Relaxed structures: GaAs0.25Sb0.75/In0.4375Al0.25Ga0.3125As0.875Sb0.125 on GaSb(001)

Each layer is strained to the substrate's lattice, and an alloy is one quasirandom cell.

A superlattice of the two layers (Al7As26Ga32In9Sb22), relaxed in r2SCAN:
96
Lattice="8.6394 0 0 0 8.6394 0 0 0 34.7119" pbc="T T T"
Ga 8.637 4.455 0.644
Ga 4.334 4.325 0.662
Ga 4.278 0.005 0.755
Ga 0.061 8.529 0.772
Sb 2.15 4.335 2.153
Sb 6.501 4.353 2.19
As 2.158 8.634 2.15
Sb 6.496 8.61 2.239
Ga 2.069 2.072 3.599
Ga 2.18 6.582 3.589
Ga 6.596 2.168 3.696
Ga 6.464 6.472 3.738
As 0.029 2.143 5.092
Sb 4.312 2.151 5.078
Sb 0.035 6.493 5.157
Sb 4.289 6.494 5.2
Ga 0.023 4.193 6.55
Ga 0.007 0.125 6.57
Ga 4.302 4.275 6.645
Ga 4.318 0.051 6.659
Sb 2.141 0.059 8.133
Sb 6.501 0.056 8.131
Sb 2.14 4.258 8.135
Sb 6.5 4.268 8.135
Ga 2.138 6.476 9.549
Ga 6.499 6.499 9.589
Ga 2.153 2.159 9.735
Ga 6.48 2.141 9.759
As 0.023 2.146 11.085
As 4.289 2.14 11.076
Sb 0.022 6.491 11.099
Sb 4.293 6.492 11.082
Ga 0.102 0.114 12.534
Ga 0.004 4.205 12.471
Ga 4.304 4.191 12.468
Ga 4.205 0.124 12.553
Sb 6.49 0.076 13.937
As 2.133 0.073 14.008
Sb 6.474 4.248 13.971
Sb 2.152 4.275 13.994
Ga 6.47 6.505 15.338
Ga 2.154 6.582 15.358
Ga 2.075 2.089 15.529
Ga 6.557 2.134 15.571
As 8.627 2.191 16.949
Sb 8.604 6.437 16.857
Sb 4.342 6.523 16.877
Sb 4.317 2.111 17.009
Al 8.51 4.229 18.351
Ga 4.412 4.358 18.385
In 8.596 0.054 18.531
Ga 4.337 8.588 18.532
Sb 2.153 4.39 19.746
As 6.458 4.315 19.828
As 2.267 8.54 19.895
As 6.344 0 19.999
Al 6.333 2.196 21.241
Al 6.453 6.447 21.246
In 2.308 2.105 21.325
Ga 2.181 6.512 21.295
As 8.624 6.493 22.533
As 4.331 6.385 22.624
Sb 8.538 2.144 22.701
As 4.444 2.263 22.838
Ga 4.34 4.403 24.149
In 8.633 4.466 24.211
In 8.62 8.488 24.246
In 4.351 8.569 24.168
As 2.285 4.435 25.587
As 6.359 4.452 25.608
As 2.182 8.528 25.71
As 6.463 8.516 25.73
In 6.438 2.188 27.034
Al 6.441 6.457 27.046
In 2.201 2.203 27.071
Ga 2.226 6.44 27.066
As 8.61 6.364 28.312
As 4.365 6.478 28.422
As 8.618 2.26 28.513
As 4.339 2.148 28.629
Ga 4.427 4.385 29.813
Al 8.503 4.37 29.8
In 8.608 8.574 29.833
Ga 4.343 8.555 29.854
Sb 2.163 4.445 31.159
As 2.262 8.5 31.2
As 6.457 4.361 31.281
As 6.366 8.609 31.305
In 2.28 2.076 32.592
Al 6.362 2.15 32.564
Al 6.445 6.506 32.676
Ga 2.2 6.554 32.718
As 0.005 6.536 33.984
As 4.419 2.141 34.103
Sb 8.559 2.131 34.053
As 4.324 6.509 34.075
